Relaxed crystal structures

TaW2C3 (P63/mmc), relaxed in r2SCAN:
{"group": "P6_3/mmc", "cell": {"a": 3.02, "c": 16.1}, "sites": [["Ta", "2a", 0, 0, 0], ["W", "4f", "1/3", "2/3", 0.6633], ["C", "4f", "1/3", "2/3", 0.0831], ["C", "2c", "1/3", "2/3", 0.25]]}

Ta2MoC3 (C2/m), relaxed in r2SCAN:
{"group": "C2/m", "cell": {"a": 5.439, "b": 9.415, "c": 5.406, "beta": 109.51}, "sites": [["Mo", "4g", 0, 0.1651, 0], ["Ta", "2b", 0, 0.5, 0], ["Ta", "2c", 0, 0, 0.5], ["Ta", "4h", 0, 0.6692, 0.5], ["C", "4i", 0.2523, 0, 0.2513], ["C", "8j", 0.2496, 0.3342, 0.2515]]}

Ta2MoC3 (P63/mmc), relaxed in r2SCAN:
{"group": "P6_3/mmc", "cell": {"a": 3.086, "c": 15.729}, "sites": [["Mo", "2b", 0, 0, 0.25], ["Ta", "4f", "1/3", "2/3", 0.0808], ["C", "2a", 0, 0, 0], ["C", "4f", "1/3", "2/3", 0.6675]]}

Ta2WC2 (Immm), relaxed in r2SCAN:
{"group": "Immm", "cell": {"a": 3.06, "b": 4.438, "c": 9.076}, "sites": [["W", "2a", 0, 0, 0], ["Ta", "4i", 0, 0, 0.3329], ["C", "4j", 0.5, 0, 0.1688]]}

Ta2W2C3 (I4/mmm), relaxed in r2SCAN:
{"group": "I4/mmm", "cell": {"a": 4.395, "c": 8.542}, "sites": [["W", "4c", 0, 0.5, 0], ["Ta", "4e", 0, 0, 0.248], ["C", "2a", 0, 0, 0], ["C", "4d", 0, 0.5, 0.25]]}

Ta2WC2 (Pnma), relaxed in r2SCAN:
{"group": "Pnma", "cell": {"a": 14.931, "b": 3.075, "c": 5.357}, "sites": [["Ta", "4c", 0.0853, 0.25, 0.5826], ["Ta", "4c", 0.4126, 0.25, 0.582], ["W", "4c", 0.251, 0.25, 0.2641], ["C", "4c", 0.0036, 0.25, 0.2494], ["C", "4c", 0.3258, 0.25, 0.9227]]}

Ta4W2C5 (C2/m), relaxed in r2SCAN:
{"group": "C2/m", "cell": {"a": 5.389, "b": 9.252, "c": 5.416, "beta": 109.87}, "sites": [["W", "4i", 0.2543, 0, 0.2389], ["Ta", "8j", 0.2497, 0.3334, 0.2493], ["C", "4g", 0, 0.1643, 0], ["C", "2c", 0, 0, 0.5], ["C", "4h", 0, 0.6677, 0.5]]}

Ta4WC4 (I4/m), relaxed in r2SCAN:
{"group": "I4/m", "cell": {"a": 6.921, "c": 4.453}, "sites": [["W", "2b", 0, 0, 0.5], ["Ta", "8h", 0.3042, 0.1042, 0], ["C", "8h", 0.2008, 0.4023, 0]]}

Ta4ReC4 (I4/m), relaxed in r2SCAN:
{"group": "I4/m", "cell": {"a": 6.91, "c": 4.433}, "sites": [["Re", "2b", 0, 0, 0.5], ["Ta", "8h", 0.3057, 0.1065, 0], ["C", "8h", 0.2003, 0.4013, 0]]}

Ta2ReC2 (I4/mmm), relaxed in PBEsol:
{"group": "I4/mmm", "cell": {"a": 3.092, "c": 12.382}, "sites": [["Re", "2a", 0, 0, 0], ["Ta", "4e", 0, 0, 0.3451], ["C", "4e", 0, 0, 0.1696]]}

Ta2IrC2 (I4/mmm), relaxed in PBEsol:
{"group": "I4/mmm", "cell": {"a": 3.098, "c": 12.292}, "sites": [["Ir", "2a", 0, 0, 0], ["Ta", "4e", 0, 0, 0.3425], ["C", "4e", 0, 0, 0.1692]]}

Ta2PtC2 (I4/mmm), relaxed in PBEsol:
{"group": "I4/mmm", "cell": {"a": 3.131, "c": 12.291}, "sites": [["Pt", "2a", 0, 0, 0], ["Ta", "4e", 0, 0, 0.3403], ["C", "4e", 0, 0, 0.1682]]}

Ta4PtC4 (I4/m), relaxed in PBEsol:
{"group": "I4/m", "cell": {"a": 7.08, "c": 4.375}, "sites": [["Pt", "2b", 0, 0, 0.5], ["Ta", "8h", 0.3206, 0.1218, 0], ["C", "8h", 0.1932, 0.3928, 0]]}

Ta2W2C3 (Pmc21), relaxed in r2SCAN:
{"group": "Pmc2_1", "cell": {"a": 3.028, "b": 5.299, "c": 10.222}, "sites": [["Ta", "2a", 0, 0.0066, -0.0045], ["Ta", "2b", 0.5, 0.4969, 0], ["W", "2a", 0, 0.6653, 0.2529], ["W", "2b", 0.5, 0.1609, 0.2519], ["C", "2a", 0, 0.3314, 0.1276], ["C", "2b", 0.5, 0.8319, 0.1291], ["C", "2a", 0, 0.3324, 0.3743]]}

Ta4WC4 (P4/nmm), relaxed in r2SCAN:
{"group": "P4/nmm", "origin": 2, "cell": {"a": 3.159, "c": 21.107}, "sites": [["W", "2c", 0.25, 0.25, 0.0335], ["Ta", "2c", 0.25, 0.25, 0.2343], ["Ta", "2c", 0.25, 0.25, 0.4472], ["Ta", "2c", 0.25, 0.25, 0.6575], ["Ta", "2c", 0.25, 0.25, 0.8711], ["C", "2c", 0.25, 0.25, 0.1327], ["C", "2c", 0.25, 0.25, 0.3409], ["C", "2c", 0.25, 0.25, 0.5529], ["C", "2c", 0.25, 0.25, 0.765]]}

Ta4WC4 (Pnma), relaxed in r2SCAN:
{"group": "Pnma", "cell": {"a": 25.187, "b": 3.11, "c": 5.409}, "sites": [["Ta", "4c", 0.0518, 0.25, 0.5817], ["Ta", "4c", 0.1529, 0.25, 0.2475], ["Ta", "4c", 0.345, 0.25, 0.2464], ["Ta", "4c", 0.4483, 0.25, 0.5849], ["W", "4c", 0.2504, 0.25, 0.9329], ["C", "4c", -0.0001, 0.25, 0.2501], ["C", "4c", 0.1046, 0.25, 0.9146], ["C", "4c", 0.294, 0.25, 0.5907], ["C", "4c", 0.3974, 0.25, 0.9166]]}
